Relaxed crystal structures

Rh2ZrAl (Fm-3m), relaxed in r2SCAN:
{"group": "Fm-3m", "cell": {"a": 6.299}, "sites": [["Rh", "8c", 0.25, 0.25, 0.25], ["Zr", "4a", 0, 0, 0], ["Al", "4b", 0.5, 0.5, 0.5]]}

ZrTiRh2 (Fm-3m), relaxed in r2SCAN:
{"group": "Fm-3m", "cell": {"a": 6.388}, "sites": [["Rh", "8c", 0.25, 0.25, 0.25], ["Zr", "4a", 0, 0, 0], ["Ti", "4b", 0.5, 0.5, 0.5]]}

Zr2PtCu (Fm-3m), relaxed in r2SCAN:
{"group": "Fm-3m", "cell": {"a": 6.608}, "sites": [["Zr", "8c", 0.25, 0.25, 0.25], ["Cu", "4a", 0, 0, 0], ["Pt", "4b", 0.5, 0.5, 0.5]]}

ZrPd2Be (Fm-3m), relaxed in r2SCAN:
{"group": "Fm-3m", "cell": {"a": 6.276}, "sites": [["Pd", "8c", 0.25, 0.25, 0.25], ["Zr", "4a", 0, 0, 0], ["Be", "4b", 0.5, 0.5, 0.5]]}

ZrRh2Be (Fm-3m), relaxed in r2SCAN:
{"group": "Fm-3m", "cell": {"a": 6.132}, "sites": [["Rh", "8c", 0.25, 0.25, 0.25], ["Zr", "4a", 0, 0, 0], ["Be", "4b", 0.5, 0.5, 0.5]]}

ZrIr2Be (Fm-3m), relaxed in r2SCAN:
{"group": "Fm-3m", "cell": {"a": 6.177}, "sites": [["Ir", "8c", 0.25, 0.25, 0.25], ["Zr", "4a", 0, 0, 0], ["Be", "4b", 0.5, 0.5, 0.5]]}

ZrRu2Be (Fm-3m), relaxed in r2SCAN:
{"group": "Fm-3m", "cell": {"a": 6.104}, "sites": [["Ru", "8c", 0.25, 0.25, 0.25], ["Zr", "4a", 0, 0, 0], ["Be", "4b", 0.5, 0.5, 0.5]]}
